Relaxed structures from a DFT study of InMe3 adsorbed on bare rutile TiO2(110)

They can include metastable forms and reference structures, such as a clean host or a free molecule. Learned potentials proposed many of the starting structures, and made any amorphous part.

A slab (C3H21InO78Ti36), relaxed in r2SCAN+rVV10 with the first 54 atoms held:
139
Lattice="10.9719 0 0 3.3121 10.4601 0 0 0 31" pbc="T T F"
H 0.693 0.504 5
H 3.074 2.247 5
H 5.455 3.991 5
H 7.835 5.734 5
H 10.216 7.477 5
H 12.597 9.221 5
H 6.201 1.511 5.433
O 2.484 1.582 5.391
O 4.865 3.325 5.391
H 8.581 3.255 5.433
H 10.962 4.998 5.433
O 7.245 5.068 5.391
H 2.371 6.741 5.433
O 9.626 6.812 5.391
H 4.751 8.485 5.433
O 12.007 8.555 5.391
H 7.132 10.228 5.433
O 3.415 10.299 5.391
O 6.676 0.872 6.001
O 9.057 2.615 6.001
O 11.438 4.358 6.001
O 2.846 6.102 6.001
O 5.227 7.845 6.001
O 7.608 9.588 6.001
Ti 0 0 7.27
Ti 5.486 0 7.27
O 9.032 0.152 7.27
O 4.321 1.591 7.27
Ti 2.381 1.743 7.27
Ti 7.867 1.743 7.27
O 11.413 1.895 7.27
O 6.701 3.335 7.27
Ti 4.761 3.487 7.27
Ti 10.247 3.487 7.27
O 2.821 3.639 7.27
O 9.082 5.078 7.27
Ti 1.656 5.23 7.27
Ti 7.142 5.23 7.27
O 5.202 5.382 7.27
O 11.463 6.821 7.27
Ti 4.037 6.973 7.27
Ti 9.523 6.973 7.27
O 7.583 7.125 7.27
O 2.871 8.565 7.27
Ti 6.417 8.717 7.27
Ti 11.903 8.717 7.27
O 9.963 8.869 7.27
O 5.252 10.308 7.27
O 6.676 0.872 8.538
O 9.057 2.615 8.538
O 11.438 4.358 8.538
O 2.846 6.102 8.538
O 5.227 7.845 8.538
O 7.608 9.588 8.538
O 2.396 1.718 9.299
O 4.783 3.47 9.297
O 7.162 5.219 9.306
O 9.542 6.964 9.296
O 11.937 8.715 9.298
O 3.336 10.442 9.302
Ti 3.557 2.567 10.416
Ti 10.774 7.864 10.411
O 8.634 0.707 10.548
O 11.016 2.45 10.533
O 2.43 4.181 10.537
Ti 5.961 4.343 10.46
O 9.498 4.519 10.549
O 4.811 5.918 10.547
Ti 8.371 6.087 10.463
O 7.195 7.665 10.549
O 9.578 9.418 10.549
Ti 1.151 0.806 10.568
O 4.742 1.024 10.572
Ti 9.072 2.593 10.607
O 7.125 2.776 10.558
Ti 11.466 4.338 10.647
O 11.886 6.257 10.553
O 3.296 7.986 10.576
Ti 13.187 9.616 10.569
O 5.686 9.733 10.579
Ti 6.695 0.856 10.684
Ti 2.858 6.091 10.66
Ti 5.254 7.825 10.679
Ti 7.627 9.571 10.677
O 0.013 0.002 11.822
O 2.391 1.752 11.838
O 4.783 3.478 11.835
O 7.154 5.227 11.844
O 9.536 6.97 11.837
O 11.906 8.706 11.832
O 6.71 0.864 12.543
O 9.089 2.611 12.514
O 11.456 4.337 12.514
O 2.854 6.062 12.535
O 5.257 7.799 12.538
O 7.644 9.558 12.541
Ti 2.393 1.729 13.624
Ti 4.786 3.456 13.614
Ti 7.148 5.225 13.63
Ti 9.547 6.975 13.617
Ti 11.935 8.709 13.616
Ti 10.199 3.48 13.847
O 4.321 1.614 13.944
O 2.878 3.591 13.948
O 9.077 5.099 13.946
O 2.845 8.548 13.934
O 5.277 10.338 13.947
O 9.057 0.083 13.963
Ti 7.878 1.714 14.009
O 11.49 1.869 14.036
O 6.707 3.363 13.963
Ti 1.707 5.24 13.973
O 5.252 5.322 13.974
O 11.45 6.833 13.953
Ti 4.076 6.962 13.998
O 7.636 7.065 13.988
Ti 6.449 8.705 14.003
O 10.014 8.813 13.971
Ti 8.817 10.44 14.012
Ti 3.343 10.426 14.143
O 6.7 0.866 15.088
O 9.132 2.597 15.051
O 11.451 4.318 15.089
O 2.861 6.067 15.077
O 5.232 7.846 15.076
O 7.626 9.58 15.087
H 2.795 1.438 16.214
C 14.231 10.388 16.244
H 10.215 0.699 16.582
H 3.27 3.101 16.647
H 13.836 9.421 16.563
H 0.936 0.051 16.69
In 11.55 3.014 16.786
C 2.59 2.281 16.878
H 9.333 4.338 17.442
H 2.783 1.927 17.892
C 9.835 3.514 17.946
H 9.164 2.657 17.979
H 10.116 3.803 18.957

A slab (C3H21InO78Ti36), relaxed in r2SCAN+rVV10 with the first 54 atoms held:
139
Lattice="10.9719 0 0 3.3121 10.4601 0 0 0 31" pbc="T T F"
H 0.693 0.504 5
H 3.074 2.247 5
H 5.455 3.991 5
H 7.835 5.734 5
H 10.216 7.477 5
H 12.597 9.221 5
H 6.201 1.511 5.433
O 2.484 1.582 5.391
O 4.865 3.325 5.391
H 8.581 3.255 5.433
H 10.962 4.998 5.433
O 7.245 5.068 5.391
H 2.371 6.741 5.433
O 9.626 6.812 5.391
H 4.751 8.485 5.433
O 12.007 8.555 5.391
H 7.132 10.228 5.433
O 3.415 10.299 5.391
O 6.676 0.872 6.001
O 9.057 2.615 6.001
O 11.438 4.358 6.001
O 2.846 6.102 6.001
O 5.227 7.845 6.001
O 7.608 9.588 6.001
Ti 0 0 7.27
Ti 5.486 0 7.27
O 9.032 0.152 7.27
O 4.321 1.591 7.27
Ti 2.381 1.743 7.27
Ti 7.867 1.743 7.27
O 11.413 1.895 7.27
O 6.701 3.335 7.27
Ti 4.761 3.487 7.27
Ti 10.247 3.487 7.27
O 2.821 3.639 7.27
O 9.082 5.078 7.27
Ti 1.656 5.23 7.27
Ti 7.142 5.23 7.27
O 5.202 5.382 7.27
O 11.463 6.821 7.27
Ti 4.037 6.973 7.27
Ti 9.523 6.973 7.27
O 7.583 7.125 7.27
O 2.871 8.565 7.27
Ti 6.417 8.717 7.27
Ti 11.903 8.717 7.27
O 9.963 8.869 7.27
O 5.252 10.308 7.27
O 6.676 0.872 8.538
O 9.057 2.615 8.538
O 11.438 4.358 8.538
O 2.846 6.102 8.538
O 5.227 7.845 8.538
O 7.608 9.588 8.538
O 2.396 1.717 9.3
O 4.783 3.47 9.297
O 7.162 5.218 9.306
O 9.543 6.963 9.296
O 11.937 8.714 9.298
O 3.336 10.441 9.303
Ti 3.557 2.566 10.416
Ti 10.775 7.863 10.411
O 8.634 0.707 10.547
O 11.017 2.45 10.532
O 2.43 4.18 10.537
Ti 5.963 4.34 10.46
O 9.498 4.518 10.55
O 4.811 5.917 10.546
Ti 8.371 6.087 10.463
O 7.196 7.665 10.549
O 9.578 9.417 10.548
Ti 1.153 0.805 10.568
O 4.742 1.024 10.572
Ti 9.074 2.592 10.607
O 7.125 2.776 10.558
Ti 11.466 4.338 10.647
O 11.886 6.257 10.554
O 3.296 7.985 10.577
Ti 13.188 9.614 10.569
O 5.686 9.733 10.579
Ti 6.695 0.854 10.684
Ti 2.86 6.09 10.66
Ti 5.255 7.823 10.679
Ti 7.628 9.571 10.677
O 0.013 0.002 11.822
O 2.39 1.752 11.839
O 4.783 3.478 11.835
O 7.154 5.227 11.843
O 9.537 6.969 11.837
O 11.906 8.706 11.832
O 6.711 0.863 12.542
O 9.09 2.609 12.514
O 11.456 4.335 12.514
O 2.855 6.06 12.534
O 5.258 7.798 12.538
O 7.645 9.557 12.541
Ti 2.394 1.728 13.625
Ti 4.786 3.455 13.614
Ti 7.148 5.224 13.63
Ti 9.548 6.974 13.617
Ti 11.936 8.708 13.616
Ti 10.198 3.481 13.848
O 4.322 1.613 13.943
O 2.878 3.59 13.948
O 9.078 5.098 13.946
O 2.846 8.546 13.932
O 5.277 10.336 13.946
O 9.058 0.082 13.964
Ti 7.878 1.713 14.009
O 11.491 1.867 14.04
O 6.708 3.362 13.962
Ti 1.708 5.238 13.973
O 5.252 5.321 13.974
O 11.45 6.832 13.953
Ti 4.076 6.96 13.998
O 7.636 7.064 13.988
Ti 6.449 8.704 14.003
O 10.015 8.812 13.971
Ti 8.817 10.439 14.012
Ti 3.343 10.425 14.144
O 6.701 0.865 15.088
O 9.132 2.596 15.051
O 11.452 4.316 15.09
O 2.862 6.067 15.077
O 5.233 7.845 15.076
O 7.627 9.58 15.086
H 2.81 1.421 16.205
C 14.233 10.379 16.244
H 10.213 0.683 16.588
H 3.281 3.086 16.639
H 13.846 9.407 16.559
H 0.938 0.045 16.69
In 11.559 2.996 16.776
C 2.601 2.266 16.867
H 9.36 4.333 17.471
H 2.791 1.912 17.881
C 9.851 3.487 17.949
H 9.169 2.64 17.958
H 10.136 3.744 18.968

A slab (C3H21InO78Ti36), relaxed in r2SCAN+rVV10 with the first 54 atoms held:
139
Lattice="10.9719 0 0 3.3121 10.4601 0 0 0 31" pbc="T T F"
H 0.693 0.504 5
H 3.074 2.247 5
H 5.455 3.991 5
H 7.835 5.734 5
H 10.216 7.477 5
H 12.597 9.221 5
H 6.201 1.511 5.433
O 2.484 1.582 5.391
O 4.865 3.325 5.391
H 8.581 3.255 5.433
H 10.962 4.998 5.433
O 7.245 5.068 5.391
H 2.371 6.741 5.433
O 9.626 6.812 5.391
H 4.751 8.485 5.433
O 12.007 8.555 5.391
H 7.132 10.228 5.433
O 3.415 10.299 5.391
O 6.676 0.872 6.001
O 9.057 2.615 6.001
O 11.438 4.358 6.001
O 2.846 6.102 6.001
O 5.227 7.845 6.001
O 7.608 9.588 6.001
Ti 0 0 7.27
Ti 5.486 0 7.27
O 9.032 0.152 7.27
O 4.321 1.591 7.27
Ti 2.381 1.743 7.27
Ti 7.867 1.743 7.27
O 11.413 1.895 7.27
O 6.701 3.335 7.27
Ti 4.761 3.487 7.27
Ti 10.247 3.487 7.27
O 2.821 3.639 7.27
O 9.082 5.078 7.27
Ti 1.656 5.23 7.27
Ti 7.142 5.23 7.27
O 5.202 5.382 7.27
O 11.463 6.821 7.27
Ti 4.037 6.973 7.27
Ti 9.523 6.973 7.27
O 7.583 7.125 7.27
O 2.871 8.565 7.27
Ti 6.417 8.717 7.27
Ti 11.903 8.717 7.27
O 9.963 8.869 7.27
O 5.252 10.308 7.27
O 6.676 0.872 8.538
O 9.057 2.615 8.538
O 11.438 4.358 8.538
O 2.846 6.102 8.538
O 5.227 7.845 8.538
O 7.608 9.588 8.538
O 2.405 1.729 9.309
O 4.781 3.472 9.307
O 7.165 5.218 9.306
O 9.546 6.962 9.31
O 11.922 8.699 9.31
O 3.335 10.444 9.306
O 8.643 0.688 10.537
Ti 1.23 0.837 10.466
O 11.028 2.435 10.537
Ti 3.612 2.585 10.478
O 2.432 4.179 10.546
Ti 5.992 4.321 10.468
O 4.811 5.923 10.55
Ti 8.372 6.07 10.475
Ti 10.746 7.805 10.483
O 9.575 9.411 10.549
Ti 13.127 9.553 10.465
O 4.742 1.029 10.566
O 7.123 2.773 10.569
O 9.5 4.514 10.569
O 11.881 6.257 10.565
O 7.195 7.668 10.552
O 3.29 8 10.564
O 5.673 9.746 10.563
Ti 6.705 0.838 10.675
Ti 9.091 2.579 10.679
Ti 11.469 4.326 10.67
Ti 2.878 6.072 10.683
Ti 5.255 7.814 10.684
Ti 7.638 9.558 10.684
O 2.391 1.736 11.849
O 4.766 3.479 11.849
O 7.145 5.236 11.825
O 3.326 10.454 11.846
O 9.541 6.976 11.856
O 11.919 8.715 11.851
O 6.712 0.843 12.526
O 9.108 2.553 12.519
O 11.465 4.323 12.521
O 2.862 6.078 12.529
O 5.241 7.835 12.527
O 7.634 9.576 12.531
Ti 2.405 1.73 13.646
Ti 7.162 5.214 13.621
Ti 11.918 8.7 13.647
Ti 3.335 10.441 13.641
Ti 4.79 3.473 13.657
Ti 9.539 6.948 13.671
O 6.703 3.349 13.857
O 9.076 5.085 13.851
O 5.25 5.33 13.93
O 11.464 6.846 13.948
O 7.624 7.07 13.926
O 9.088 0.104 13.986
O 4.309 1.608 13.954
Ti 7.881 1.711 13.985
O 11.455 1.836 13.983
Ti 10.291 3.471 13.974
O 2.866 3.578 13.97
Ti 1.691 5.217 14.006
Ti 4.06 6.96 14.011
O 2.862 8.589 13.961
Ti 6.436 8.7 14.01
O 10.019 8.816 13.974
O 5.243 10.332 13.962
Ti 8.813 10.434 14.01
O 6.701 0.87 15.064
O 9.016 2.693 15.087
O 11.445 4.341 15.059
O 2.871 6.082 15.075
O 5.254 7.82 15.075
O 7.631 9.565 15.076
H 9.997 5.843 16.188
H 8.342 6.589 16.23
H 5.843 2.773 16.306
H 5.618 4.566 16.286
C 9.056 5.936 16.736
C 6.061 3.718 16.811
In 8.245 3.903 17.072
H 9.28 6.391 17.704
H 5.606 3.679 17.803
H 10.381 2.565 18.112
H 8.951 1.513 18.185
C 9.317 2.527 18.346
H 9.186 2.78 19.399

A slab (C3H21InO78Ti36), relaxed in r2SCAN+rVV10 with the first 54 atoms held:
139
Lattice="10.9719 0 0 3.3121 10.4601 0 0 0 31" pbc="T T F"
H 0.693 0.504 5
H 3.074 2.247 5
H 5.455 3.991 5
H 7.835 5.734 5
H 10.216 7.477 5
H 12.597 9.221 5
H 6.201 1.511 5.433
O 2.484 1.582 5.391
O 4.865 3.325 5.391
H 8.581 3.255 5.433
H 10.962 4.998 5.433
O 7.245 5.068 5.391
H 2.371 6.741 5.433
O 9.626 6.812 5.391
H 4.751 8.485 5.433
O 12.007 8.555 5.391
H 7.132 10.228 5.433
O 3.415 10.299 5.391
O 6.676 0.872 6.001
O 9.057 2.615 6.001
O 11.438 4.358 6.001
O 2.846 6.102 6.001
O 5.227 7.845 6.001
O 7.608 9.588 6.001
Ti 0 0 7.27
Ti 5.486 0 7.27
O 9.032 0.152 7.27
O 4.321 1.591 7.27
Ti 2.381 1.743 7.27
Ti 7.867 1.743 7.27
O 11.413 1.895 7.27
O 6.701 3.335 7.27
Ti 4.761 3.487 7.27
Ti 10.247 3.487 7.27
O 2.821 3.639 7.27
O 9.082 5.078 7.27
Ti 1.656 5.23 7.27
Ti 7.142 5.23 7.27
O 5.202 5.382 7.27
O 11.463 6.821 7.27
Ti 4.037 6.973 7.27
Ti 9.523 6.973 7.27
O 7.583 7.125 7.27
O 2.871 8.565 7.27
Ti 6.417 8.717 7.27
Ti 11.903 8.717 7.27
O 9.963 8.869 7.27
O 5.252 10.308 7.27
O 6.676 0.872 8.538
O 9.057 2.615 8.538
O 11.438 4.358 8.538
O 2.846 6.102 8.538
O 5.227 7.845 8.538
O 7.608 9.588 8.538
O 2.41 1.732 9.311
O 4.781 3.472 9.315
O 7.158 5.21 9.306
O 9.547 6.958 9.303
O 11.928 8.7 9.307
O 3.337 10.443 9.305
O 8.645 0.688 10.535
Ti 1.238 0.838 10.46
O 11.029 2.435 10.537
Ti 3.62 2.584 10.492
Ti 5.986 4.313 10.488
Ti 8.367 6.06 10.458
O 7.195 7.666 10.545
Ti 10.752 7.803 10.47
O 9.577 9.408 10.54
Ti 13.135 9.55 10.466
O 4.742 1.027 10.567
O 7.124 2.771 10.57
O 2.432 4.179 10.552
O 9.502 4.512 10.568
O 4.811 5.922 10.556
O 11.881 6.255 10.566
O 3.291 8 10.564
O 5.675 9.746 10.562
Ti 6.709 0.834 10.662
Ti 9.094 2.577 10.677
Ti 11.47 4.322 10.684
Ti 2.879 6.067 10.686
Ti 5.258 7.811 10.683
Ti 7.639 9.553 10.679
O 2.384 1.738 11.85
O 7.155 5.238 11.826
O 9.54 6.975 11.839
O 11.921 8.71 11.846
O 3.328 10.454 11.845
O 4.767 3.477 11.867
O 6.713 0.837 12.513
O 9.112 2.557 12.519
O 11.464 4.319 12.533
O 2.858 6.079 12.532
O 5.245 7.836 12.526
O 7.638 9.563 12.525
Ti 2.401 1.731 13.646
Ti 7.167 5.214 13.623
Ti 9.539 6.951 13.639
Ti 11.925 8.691 13.642
Ti 3.337 10.439 13.639
Ti 4.792 3.466 13.698
O 4.304 1.593 13.926
O 6.715 3.353 13.854
O 9.085 5.092 13.869
O 5.26 5.338 13.918
O 7.637 7.073 13.934
O 9.087 0.096 13.977
Ti 7.881 1.693 13.955
O 11.448 1.832 13.992
Ti 10.273 3.468 14.003
O 2.865 3.574 13.98
Ti 1.682 5.211 14.016
O 11.46 6.841 13.956
Ti 4.059 6.955 14.008
O 2.865 8.586 13.962
Ti 6.434 8.695 14.01
O 10.021 8.812 13.964
O 5.243 10.33 13.959
Ti 8.812 10.423 13.997
O 6.701 0.862 15.049
O 8.991 2.669 15.087
O 11.437 4.343 15.075
O 2.875 6.076 15.076
O 5.255 7.816 15.075
O 7.63 9.568 15.072
H 5.447 2.572 15.987
H 5.252 4.39 16.101
H 7.99 6.301 16.338
H 9.615 5.546 16.484
C 5.59 3.473 16.59
C 8.607 5.597 16.901
In 7.761 3.576 17.054
H 4.99 3.351 17.495
H 8.312 1.048 17.87
H 8.68 5.986 17.92
C 8.609 2.015 18.279
H 9.696 2.084 18.283
H 8.248 2.079 19.306

A slab (C3H21InO78Ti36), relaxed in r2SCAN+rVV10 with the first 54 atoms held:
139
Lattice="10.9719 0 0 3.3121 10.4601 0 0 0 31" pbc="T T F"
H 0.693 0.504 5
H 3.074 2.247 5
H 5.455 3.991 5
H 7.835 5.734 5
H 10.216 7.477 5
H 12.597 9.221 5
H 6.201 1.511 5.433
O 2.484 1.582 5.391
O 4.865 3.325 5.391
H 8.581 3.255 5.433
H 10.962 4.998 5.433
O 7.245 5.068 5.391
H 2.371 6.741 5.433
O 9.626 6.812 5.391
H 4.751 8.485 5.433
O 12.007 8.555 5.391
H 7.132 10.228 5.433
O 3.415 10.299 5.391
O 6.676 0.872 6.001
O 9.057 2.615 6.001
O 11.438 4.358 6.001
O 2.846 6.102 6.001
O 5.227 7.845 6.001
O 7.608 9.588 6.001
Ti 0 0 7.27
Ti 5.486 0 7.27
O 9.032 0.152 7.27
O 4.321 1.591 7.27
Ti 2.381 1.743 7.27
Ti 7.867 1.743 7.27
O 11.413 1.895 7.27
O 6.701 3.335 7.27
Ti 4.761 3.487 7.27
Ti 10.247 3.487 7.27
O 2.821 3.639 7.27
O 9.082 5.078 7.27
Ti 1.656 5.23 7.27
Ti 7.142 5.23 7.27
O 5.202 5.382 7.27
O 11.463 6.821 7.27
Ti 4.037 6.973 7.27
Ti 9.523 6.973 7.27
O 7.583 7.125 7.27
O 2.871 8.565 7.27
Ti 6.417 8.717 7.27
Ti 11.903 8.717 7.27
O 9.963 8.869 7.27
O 5.252 10.308 7.27
O 6.676 0.872 8.538
O 9.057 2.615 8.538
O 11.438 4.358 8.538
O 2.846 6.102 8.538
O 5.227 7.845 8.538
O 7.608 9.588 8.538
O 2.389 1.721 9.298
O 4.78 3.476 9.296
O 7.162 5.218 9.306
O 9.548 6.959 9.297
O 11.939 8.706 9.299
O 3.34 10.443 9.303
Ti 3.552 2.573 10.411
Ti 10.781 7.855 10.416
O 8.634 0.704 10.532
O 11.014 2.45 10.547
O 7.12 2.777 10.55
O 2.425 4.179 10.548
Ti 5.971 4.328 10.463
O 4.815 5.922 10.549
Ti 8.363 6.098 10.46
O 7.201 7.667 10.546
O 9.576 9.413 10.537
Ti 1.154 0.801 10.569
Ti 6.697 0.845 10.648
O 4.742 1.024 10.554
Ti 9.084 2.6 10.607
O 9.497 4.512 10.558
O 11.887 6.257 10.572
O 3.299 7.986 10.579
Ti 13.185 9.617 10.568
O 5.688 9.736 10.577
Ti 11.459 4.341 10.684
Ti 2.867 6.085 10.677
Ti 5.249 7.819 10.679
Ti 7.626 9.578 10.66
O 2.404 1.747 11.833
O 4.774 3.482 11.836
O 7.155 5.227 11.843
O 9.538 6.959 11.835
O 11.906 8.72 11.839
O 3.321 10.458 11.822
O 6.703 0.855 12.515
O 9.063 2.589 12.513
O 11.446 4.33 12.542
O 2.876 6.064 12.541
O 5.273 7.809 12.538
O 7.656 9.575 12.535
Ti 2.391 1.719 13.616
Ti 4.766 3.471 13.616
Ti 7.158 5.231 13.63
Ti 9.557 6.949 13.614
Ti 11.927 8.708 13.625
Ti 7.899 1.796 13.849
O 6.695 3.354 13.946
O 11.454 6.835 13.942
O 2.849 8.557 13.945
O 10.005 8.808 13.948
O 5.29 10.335 13.932
O 9.047 0.077 14.042
O 4.327 1.615 13.953
O 11.484 1.858 13.965
Ti 10.286 3.475 14.009
O 2.873 3.581 13.971
O 9.066 5.089 13.962
Ti 1.683 5.215 14.012
O 5.256 5.321 13.988
Ti 4.053 6.948 14.003
O 7.637 7.068 13.974
Ti 6.43 8.684 13.997
Ti 8.787 10.422 13.973
Ti 3.35 10.428 14.143
O 6.724 0.853 15.09
O 9.063 2.547 15.051
O 11.448 4.341 15.088
O 2.861 6.09 15.086
O 5.238 7.848 15.076
O 7.648 9.572 15.077
C 0.106 0.032 16.244
H 12.096 8.215 16.204
H 1.15 0.111 16.558
H 10.561 0.937 16.587
H 10.367 8.268 16.637
H 13.974 9.587 16.691
In 7.953 0.35 16.773
C 11.354 8.669 16.866
H 7.317 2.838 17.486
H 9.003 2.533 17.942
H 11.633 8.383 17.88
C 7.995 2.124 17.95
H 7.686 1.921 18.975

A slab (C3H21InO78Ti36), relaxed in r2SCAN+rVV10 with the first 54 atoms held:
139
Lattice="10.9719 0 0 3.3121 10.4601 0 0 0 31" pbc="T T F"
H 0.693 0.504 5
H 3.074 2.247 5
H 5.455 3.991 5
H 7.835 5.734 5
H 10.216 7.477 5
H 12.597 9.221 5
H 6.201 1.511 5.433
O 2.484 1.582 5.391
O 4.865 3.325 5.391
H 8.581 3.255 5.433
H 10.962 4.998 5.433
O 7.245 5.068 5.391
H 2.371 6.741 5.433
O 9.626 6.812 5.391
H 4.751 8.485 5.433
O 12.007 8.555 5.391
H 7.132 10.228 5.433
O 3.415 10.299 5.391
O 6.676 0.872 6.001
O 9.057 2.615 6.001
O 11.438 4.358 6.001
O 2.846 6.102 6.001
O 5.227 7.845 6.001
O 7.608 9.588 6.001
Ti 0 0 7.27
Ti 5.486 0 7.27
O 9.032 0.152 7.27
O 4.321 1.591 7.27
Ti 2.381 1.743 7.27
Ti 7.867 1.743 7.27
O 11.413 1.895 7.27
O 6.701 3.335 7.27
Ti 4.761 3.487 7.27
Ti 10.247 3.487 7.27
O 2.821 3.639 7.27
O 9.082 5.078 7.27
Ti 1.656 5.23 7.27
Ti 7.142 5.23 7.27
O 5.202 5.382 7.27
O 11.463 6.821 7.27
Ti 4.037 6.973 7.27
Ti 9.523 6.973 7.27
O 7.583 7.125 7.27
O 2.871 8.565 7.27
Ti 6.417 8.717 7.27
Ti 11.903 8.717 7.27
O 9.963 8.869 7.27
O 5.252 10.308 7.27
O 6.676 0.872 8.538
O 9.057 2.615 8.538
O 11.438 4.358 8.538
O 2.846 6.102 8.538
O 5.227 7.845 8.538
O 7.608 9.588 8.538
O 2.405 1.725 9.312
O 4.784 3.469 9.311
O 7.164 5.217 9.312
O 9.541 6.962 9.311
O 11.923 8.704 9.311
O 3.336 10.444 9.311
Ti 1.214 0.856 10.468
Ti 3.588 2.609 10.473
O 2.425 4.183 10.546
Ti 5.974 4.344 10.469
Ti 11.443 4.341 10.532
O 4.803 5.925 10.547
Ti 2.872 6.101 10.539
Ti 8.344 6.101 10.469
Ti 10.731 7.835 10.473
Ti 13.106 9.588 10.468
O 8.642 0.703 10.561
Ti 6.685 0.858 10.569
O 4.75 1.024 10.575
O 11.024 2.445 10.551
O 7.127 2.767 10.574
O 9.512 4.515 10.565
O 11.883 6.25 10.564
O 7.184 7.671 10.573
O 3.289 7.992 10.563
O 9.573 9.419 10.558
O 5.674 9.735 10.587
Ti 9.072 2.608 10.69
Ti 5.24 7.835 10.682
Ti 7.621 9.578 10.678
O 2.397 1.728 11.859
O 4.779 3.481 11.857
O 7.156 5.223 11.86
O 9.53 6.974 11.858
O 11.919 8.716 11.857
O 3.327 10.452 11.859
O 11.444 4.321 12.549
O 2.88 6.09 12.527
O 6.704 0.852 12.553
O 9.093 2.627 12.582
O 5.22 7.808 12.586
O 7.63 9.571 12.578
Ti 2.405 1.723 13.644
Ti 4.779 3.477 13.642
Ti 7.168 5.207 13.646
Ti 9.534 6.97 13.643
Ti 11.924 8.704 13.643
Ti 3.33 10.448 13.643
Ti 1.737 5.262 13.705
Ti 7.799 1.667 13.856
Ti 10.356 3.539 13.946
O 2.857 3.601 13.929
O 11.466 6.828 13.915
O 9.081 0.116 13.981
O 4.309 1.622 14.008
O 11.456 1.854 14.009
O 6.708 3.351 13.961
O 9.086 5.096 13.988
O 5.248 5.324 14.016
Ti 4.101 6.989 14.042
O 7.626 7.071 13.996
O 2.858 8.586 14.007
Ti 6.452 8.711 14.022
O 10.017 8.81 14.018
O 5.242 10.328 13.989
Ti 8.8 10.434 14.037
O 6.72 0.876 15.077
O 11.482 4.368 15.108
O 2.804 6.044 15.088
O 5.24 7.829 15.129
O 7.623 9.572 15.119
O 9.096 2.593 15.162
H 10.209 1.36 16.398
C 9.404 2.103 16.45
In 1.665 5.234 16.801
H 8.518 1.636 16.885
H 2.408 2.654 17.008
H 3.855 3.683 17.006
H 10.43 6.777 16.96
H 11.874 7.808 16.96
H 9.737 2.927 17.088
C 2.852 3.563 17.417
C 11.429 6.904 17.378
H 2.923 3.465 18.499
H 11.347 7.019 18.458

A slab (C3H21InO78Ti36), relaxed in r2SCAN+rVV10 with the first 54 atoms held:
139
Lattice="10.9719 0 0 3.3121 10.4601 0 0 0 31" pbc="T T F"
H 0.693 0.504 5
H 3.074 2.247 5
H 5.455 3.991 5
H 7.835 5.734 5
H 10.216 7.477 5
H 12.597 9.221 5
H 6.201 1.511 5.433
O 2.484 1.582 5.391
O 4.865 3.325 5.391
H 8.581 3.255 5.433
H 10.962 4.998 5.433
O 7.245 5.068 5.391
H 2.371 6.741 5.433
O 9.626 6.812 5.391
H 4.751 8.485 5.433
O 12.007 8.555 5.391
H 7.132 10.228 5.433
O 3.415 10.299 5.391
O 6.676 0.872 6.001
O 9.057 2.615 6.001
O 11.438 4.358 6.001
O 2.846 6.102 6.001
O 5.227 7.845 6.001
O 7.608 9.588 6.001
Ti 0 0 7.27
Ti 5.486 0 7.27
O 9.032 0.152 7.27
O 4.321 1.591 7.27
Ti 2.381 1.743 7.27
Ti 7.867 1.743 7.27
O 11.413 1.895 7.27
O 6.701 3.335 7.27
Ti 4.761 3.487 7.27
Ti 10.247 3.487 7.27
O 2.821 3.639 7.27
O 9.082 5.078 7.27
Ti 1.656 5.23 7.27
Ti 7.142 5.23 7.27
O 5.202 5.382 7.27
O 11.463 6.821 7.27
Ti 4.037 6.973 7.27
Ti 9.523 6.973 7.27
O 7.583 7.125 7.27
O 2.871 8.565 7.27
Ti 6.417 8.717 7.27
Ti 11.903 8.717 7.27
O 9.963 8.869 7.27
O 5.252 10.308 7.27
O 6.676 0.872 8.538
O 9.057 2.615 8.538
O 11.438 4.358 8.538
O 2.846 6.102 8.538
O 5.227 7.845 8.538
O 7.608 9.588 8.538
O 2.408 1.726 9.303
O 4.769 3.464 9.298
O 7.161 5.219 9.296
O 9.543 6.962 9.306
O 11.928 8.702 9.297
O 3.348 10.449 9.299
Ti 5.933 4.317 10.411
Ti 13.161 9.598 10.416
O 8.645 0.696 10.537
O 11.015 2.447 10.532
O 2.423 4.193 10.547
O 4.806 5.923 10.548
Ti 8.353 6.07 10.463
O 7.196 7.665 10.549
Ti 10.744 7.841 10.46
O 9.582 9.41 10.546
Ti 1.282 0.899 10.568
O 4.756 1.019 10.577
Ti 3.534 2.544 10.569
Ti 9.079 2.587 10.648
O 7.123 2.768 10.554
Ti 11.465 4.342 10.607
O 9.501 4.52 10.55
O 11.878 6.255 10.558
O 3.296 8 10.572
O 5.68 9.729 10.579
Ti 6.693 0.863 10.66
Ti 2.867 6.086 10.683
Ti 5.249 7.827 10.677
Ti 7.63 9.561 10.678
O 0.003 0.003 11.839
O 2.389 1.741 11.822
O 4.785 3.49 11.833
O 7.155 5.225 11.836
O 9.536 6.97 11.843
O 11.919 8.702 11.835
O 6.725 0.858 12.535
O 9.085 2.598 12.515
O 11.444 4.332 12.514
O 2.855 6.073 12.542
O 5.257 7.807 12.54
O 7.654 9.552 12.538
Ti 4.773 3.461 13.616
Ti 7.146 5.215 13.616
Ti 9.539 6.975 13.63
Ti 11.938 8.692 13.614
Ti 3.336 10.45 13.625
Ti 10.28 3.541 13.849
O 9.074 0.091 13.948
O 4.359 1.618 13.931
O 9.076 5.096 13.947
O 2.863 8.579 13.941
O 5.23 10.3 13.944
Ti 7.856 1.705 13.974
O 11.428 1.82 14.045
O 6.708 3.358 13.954
O 2.893 3.6 13.965
Ti 1.695 5.218 14.009
O 5.254 5.324 13.971
O 11.447 6.832 13.962
Ti 4.064 6.957 14.012
O 7.637 7.064 13.988
Ti 6.434 8.691 14.002
O 10.018 8.811 13.974
Ti 8.812 10.427 13.997
Ti 2.418 1.711 14.144
O 6.717 0.854 15.077
O 9.106 2.595 15.091
O 11.445 4.29 15.051
O 2.857 6.085 15.087
O 5.242 7.833 15.086
O 7.619 9.591 15.075
C 2.491 1.77 16.244
H 3.507 9.943 16.201
H 3.536 1.841 16.556
H 1.98 2.675 16.594
H 12.75 9.999 16.635
H 2.072 0.864 16.688
In 10.34 2.081 16.768
C 13.738 10.4 16.861
H 9.727 4.574 17.489
H 11.408 4.25 17.947
H 14.018 10.115 17.876
C 10.396 3.851 17.952
H 10.083 3.647 18.975
